Relaxed point defects in MgMo3Se4 (P-1)

Each is one defect in a periodic cell, named by the atoms that it adds and removes. Nearby atoms may have rearranged, and its site needn't be the most stable one. Unless it was free, the lattice is the bulk crystal's, which may come from another functional.

One Se vacancy (Mg12Mo36Se47), relaxed in r2SCAN:
95
Lattice="-7.8111 6.9211 0.0384 -14.4849 15.0537 -13.7279 -20.9463 -0.0652 0.0621" pbc="T T T"
Mg -18.048 15.058 -13.701
Mg -32.064 15.004 -13.645
Se -37.791 17.408 -12.855
Se -23.856 17.447 -12.884
Se -30.846 17.463 -12.836
Se -34.206 16.146 -12.222
Se -27.234 16.184 -12.21
Se -20.221 16.209 -12.236
Mo -33.058 18.496 -11.95
Mo -26.061 18.505 -11.98
Mo -19.052 18.527 -12.023
Se -16.947 13.948 -11.656
Se -30.912 13.909 -11.637
Se -23.985 13.93 -11.597
Se -27.457 12.552 -11.174
Se -20.475 12.59 -11.186
Se -13.465 12.584 -11.237
Mo -32.057 16.355 -10.762
Mo -25.075 16.357 -10.78
Mo -18.058 16.398 -10.814
Mo -29.98 11.706 -10.568
Mo -16.034 11.736 -10.595
Mo -23.059 11.742 -10.534
Mg -28.522 14.611 -10.165
Mg -35.477 14.556 -10.131
Mg -21.546 14.505 -9.927
Mo -34.284 17.428 -9.875
Mo -27.308 17.445 -9.905
Mo -20.284 17.466 -9.938
Mo -32.226 12.829 -9.68
Mo -18.279 12.864 -9.701
Mo -25.341 12.788 -9.624
Se -22.869 16.604 -9.272
Se -36.798 16.582 -9.198
Se -29.877 16.603 -9.233
Se -33.293 15.272 -8.705
Se -26.313 15.276 -8.706
Se -19.269 15.338 -8.732
Mo -31.262 10.695 -8.48
Mo -24.401 10.702 -8.487
Mo -17.334 10.709 -8.516
Se -29.956 12.999 -8.276
Se -16.062 13.022 -8.311
Se -23.133 13.002 -8.219
Se -19.497 11.904 -7.69
Se -12.486 11.932 -7.73
Mg -28.349 11.103 -7.02
Mg -21.666 10.958 -6.83
Mg -14.656 11.002 -6.849
Se -23.842 10.035 -5.949
Se -16.805 10.024 -5.949
Se -30.641 10.069 -5.916
Se -13.191 8.934 -5.423
Se -27.192 8.883 -5.333
Se -20.253 8.908 -5.335
Mo -11.943 11.251 -5.169
Mo -25.974 11.188 -5.112
Mo -18.975 11.212 -5.122
Se -17.04 6.599 -4.951
Se -23.955 6.603 -4.892
Se -9.999 6.623 -4.933
Se -20.39 5.32 -4.378
Se -13.436 5.329 -4.372
Se -6.428 5.343 -4.417
Mo -10.984 9.105 -4.001
Mo -25.004 9.045 -3.934
Mo -18.03 9.059 -3.941
Mo -22.94 4.465 -3.7
Mo -16.008 4.481 -3.724
Mo -9.003 4.477 -3.734
Mg -14.771 7.434 -3.743
Mg -21.754 7.337 -3.485
Mg -7.788 7.351 -3.541
Mo -27.267 10.165 -3.053
Mo -13.256 10.202 -3.108
Mo -20.275 10.19 -3.044
Mo -18.244 5.553 -2.852
Mo -11.232 5.564 -2.858
Mo -25.189 5.523 -2.83
Se -15.83 9.334 -2.452
Se -29.786 9.316 -2.41
Se -22.835 9.356 -2.418
Se -26.323 7.973 -1.983
Se -19.353 7.993 -1.974
Se -12.322 8.019 -2.048
Mo -10.244 3.42 -1.659
Mo -24.19 3.383 -1.637
Mo -17.247 3.414 -1.641
Se -23.039 5.72 -1.395
Se -16.076 5.727 -1.424
Se -9.069 5.745 -1.436
Se -19.457 4.46 -0.755
Se -12.45 4.481 -0.753
Se -5.466 4.481 -0.806
Mg -18.221 6.859 0.039
